Relaxed structures from a DFT study of gaseous Se(SiMe3); name: (trimethylsilyl)selenium

They can include metastable forms and fragments. An ion may have rearranged or come apart. Learned potentials proposed many of the starting structures.

The neutral form of Se(SiMe3) (3 C, 9 H, 1 Se and 1 Si atoms, doublet), relaxed in ωB97X-D3(BJ):
14
pbc="F F F"
Se 2.421 -1.057 0.55
C 0.528 1.032 -1.355
Si 0.383 -0.142 0.089
C -0.259 0.759 1.593
C -0.712 -1.597 -0.339
H 0.898 0.509 -2.25
H -0.454 1.476 -1.59
H 1.226 1.853 -1.128
H -0.358 0.073 2.448
H -1.248 1.201 1.384
H 0.422 1.572 1.887
H -0.79 -2.301 0.504
H -0.329 -2.143 -1.214
H -1.726 -1.234 -0.578

The cation of Se(SiMe3) (3 C, 9 H, 1 Se and 1 Si atoms, charge +1, triplet), relaxed in ωB97X-D3(BJ):
14
pbc="F F F"
Se 2.391 -0.949 0.617
C 0.59 1.016 -1.386
Si 0.197 -0.078 0.051
C -0.279 0.779 1.618
C -0.731 -1.628 -0.341
H 1.01 0.458 -2.236
H -0.359 1.468 -1.723
H 1.27 1.838 -1.116
H -0.351 0.086 2.47
H -1.28 1.217 1.462
H 0.406 1.601 1.873
H -0.801 -2.306 0.523
H -0.303 -2.169 -1.197
H -1.76 -1.333 -0.615

The anion of Se(SiMe3) (3 C, 9 H, 1 Se and 1 Si atoms, charge -1, singlet), relaxed in ωB97X-D3(BJ):
14
pbc="F F F"
Se -1.743 -2.143 0.333
C 0.758 -0.618 -1.446
Si -0.373 -0.459 0.071
C 0.811 -0.198 1.533
C -1.245 1.213 -0.149
H 1.368 -1.533 -1.369
H 0.15 -0.7 -2.362
H 1.435 0.25 -1.548
H 0.236 -0.022 2.457
H 1.487 0.661 1.369
H 1.422 -1.102 1.69
H -1.906 1.181 -1.032
H -1.876 1.429 0.729
H -0.524 2.041 -0.278
